Relaxed structures from a DFT study of the Rh vacancy at the coherent twin boundary on (111) in Rh (Fm-3m)

They can include metastable forms and reference structures, such as a clean host or a free molecule. Learned potentials proposed many of the starting structures, and made any amorphous part.

A guest at one site (Rh191), relaxed in r2SCAN:
191
Lattice="8.0634 -4.6554 0 0 9.3109 0 0 0 35.1183" pbc="T T T"
Rh 6.743 -2.369 -0.002
Rh 4.032 -2.328 -0.002
Rh 2.641 0 -0.002
Rh 5.376 0 -0.002
Rh 1.32 2.287 -0.002
Rh 4.032 2.328 -0.002
Rh 6.743 2.369 -0.002
Rh 0 4.655 -0.002
Rh 2.688 4.655 -0.002
Rh 5.423 4.655 -0.002
Rh 1.32 7.024 -0.002
Rh 5.387 -3.11 2.177
Rh 1.325 -0.765 2.161
Rh 4.03 -0.78 2.183
Rh 6.724 -0.775 2.183
Rh 0 1.53 2.161
Rh 2.677 1.545 2.177
Rh 5.373 1.555 2.183
Rh 1.339 3.88 2.183
Rh 4.033 3.875 2.183
Rh 6.739 3.891 2.161
Rh 0 6.22 2.177
Rh 2.691 6.211 2.183
Rh 6.722 -3.881 4.379
Rh 5.38 -1.553 4.378
Rh 2.683 -1.549 4.376
Rh 1.341 0.774 4.379
Rh 4.028 0.773 4.378
Rh 6.718 0.78 4.378
Rh 0 3.098 4.376
Rh 2.683 3.102 4.378
Rh 5.38 3.106 4.376
Rh 1.345 5.436 4.378
Rh 4.035 5.428 4.378
Rh 0 7.762 4.379
Rh 4.027 -2.325 6.558
Rh 6.718 -2.328 6.57
Rh 0 0 6.565
Rh 2.688 0.002 6.57
Rh 5.376 0 6.569
Rh 1.346 2.327 6.57
Rh 4.037 2.331 6.558
Rh 6.721 2.326 6.57
Rh 0 4.65 6.558
Rh 2.688 4.655 6.569
Rh 5.375 4.657 6.57
Rh 1.343 6.982 6.57
Rh 5.376 -3.104 8.769
Rh 1.343 -0.775 8.769
Rh 4.031 -0.776 8.768
Rh 6.72 -0.777 8.768
Rh 0 1.551 8.769
Rh 2.688 1.552 8.769
Rh 5.376 1.552 8.768
Rh 1.344 3.879 8.768
Rh 4.032 3.88 8.768
Rh 6.72 3.88 8.769
Rh 0 6.207 8.769
Rh 2.687 6.208 8.768
Rh 4.031 -2.327 10.97
Rh 6.72 -2.327 10.972
Rh 0 0 10.972
Rh 2.688 0 10.972
Rh 5.376 0 10.969
Rh 1.344 2.328 10.972
Rh 4.032 2.328 10.97
Rh 6.719 2.328 10.972
Rh 0 4.655 10.97
Rh 2.688 4.655 10.969
Rh 5.375 4.655 10.972
Rh 1.344 6.983 10.972
Rh 6.719 -3.879 13.161
Rh 2.688 -1.552 13.16
Rh 5.376 -1.552 13.161
Rh 1.344 0.776 13.161
Rh 4.032 0.776 13.161
Rh 6.719 0.776 13.161
Rh 0 3.104 13.16
Rh 2.688 3.104 13.161
Rh 5.376 3.104 13.16
Rh 1.344 5.431 13.161
Rh 4.032 5.431 13.161
Rh 0 7.759 13.161
Rh 5.376 -3.104 15.359
Rh 1.344 -0.776 15.359
Rh 4.032 -0.776 15.359
Rh 6.72 -0.776 15.359
Rh 0 1.552 15.359
Rh 2.688 1.552 15.359
Rh 5.375 1.552 15.359
Rh 1.344 3.88 15.359
Rh 4.032 3.879 15.359
Rh 6.719 3.879 15.359
Rh 0 6.207 15.359
Rh 2.688 6.207 15.359
Rh 4.032 -2.328 17.557
Rh 6.72 -2.328 17.557
Rh 0 0 17.557
Rh 2.688 0 17.557
Rh 5.376 0 17.557
Rh 1.344 2.328 17.557
Rh 4.032 2.328 17.557
Rh 6.72 2.328 17.557
Rh 0 4.655 17.557
Rh 2.688 4.655 17.557
Rh 5.376 4.655 17.557
Rh 1.344 6.983 17.557
Rh 6.719 -3.879 19.754
Rh 2.688 -1.552 19.754
Rh 5.375 -1.552 19.755
Rh 1.344 0.776 19.754
Rh 4.032 0.776 19.755
Rh 6.72 0.776 19.755
Rh 0 3.104 19.754
Rh 2.688 3.104 19.755
Rh 5.376 3.104 19.754
Rh 1.344 5.431 19.755
Rh 4.032 5.432 19.755
Rh 0 7.759 19.754
Rh 5.376 -3.104 21.953
Rh 1.344 -0.776 21.953
Rh 4.032 -0.776 21.953
Rh 6.719 -0.776 21.953
Rh 0 1.552 21.953
Rh 2.688 1.552 21.953
Rh 5.376 1.552 21.953
Rh 1.344 3.88 21.953
Rh 4.032 3.88 21.953
Rh 6.719 3.879 21.953
Rh 0 6.207 21.953
Rh 2.688 6.207 21.953
Rh 4.032 -2.328 24.144
Rh 6.719 -2.328 24.142
Rh 0 0 24.142
Rh 2.688 0 24.142
Rh 5.376 0 24.145
Rh 1.344 2.328 24.142
Rh 4.031 2.327 24.144
Rh 6.72 2.327 24.142
Rh 0 4.656 24.144
Rh 2.688 4.655 24.145
Rh 5.375 4.656 24.142
Rh 1.344 6.983 24.142
Rh 6.72 -3.88 26.345
Rh 2.688 -1.552 26.345
Rh 5.376 -1.552 26.346
Rh 1.343 0.775 26.345
Rh 4.031 0.776 26.346
Rh 6.72 0.777 26.346
Rh 0 3.104 26.345
Rh 2.687 3.103 26.346
Rh 5.376 3.104 26.345
Rh 1.344 5.432 26.346
Rh 4.032 5.431 26.346
Rh 0 7.76 26.345
Rh 6.721 -2.326 28.544
Rh 0 0 28.549
Rh 2.688 -0.002 28.544
Rh 5.376 0 28.545
Rh 1.343 2.329 28.544
Rh 6.718 2.328 28.544
Rh 2.688 4.655 28.545
Rh 5.375 4.654 28.544
Rh 1.346 6.983 28.544
Rh 4.037 -2.331 28.556
Rh 4.027 2.325 28.556
Rh 0 4.661 28.556
Rh 5.38 -3.106 30.737
Rh 1.341 -0.774 30.734
Rh 4.028 -0.773 30.736
Rh 6.718 -0.78 30.736
Rh 0 1.549 30.734
Rh 2.683 1.549 30.737
Rh 5.38 1.553 30.736
Rh 1.345 3.875 30.736
Rh 4.035 3.883 30.736
Rh 6.722 3.881 30.734
Rh 0 6.213 30.737
Rh 2.683 6.208 30.736
Rh 5.373 -1.555 32.931
Rh 2.677 -1.545 32.937
Rh 4.03 0.78 32.931
Rh 6.724 0.775 32.931
Rh 0 3.091 32.937
Rh 2.691 3.1 32.931
Rh 5.387 3.11 32.937
Rh 1.339 5.431 32.931
Rh 4.033 5.436 32.931
Rh 6.739 -3.891 32.953
Rh 1.325 0.765 32.953
Rh 0 7.781 32.953
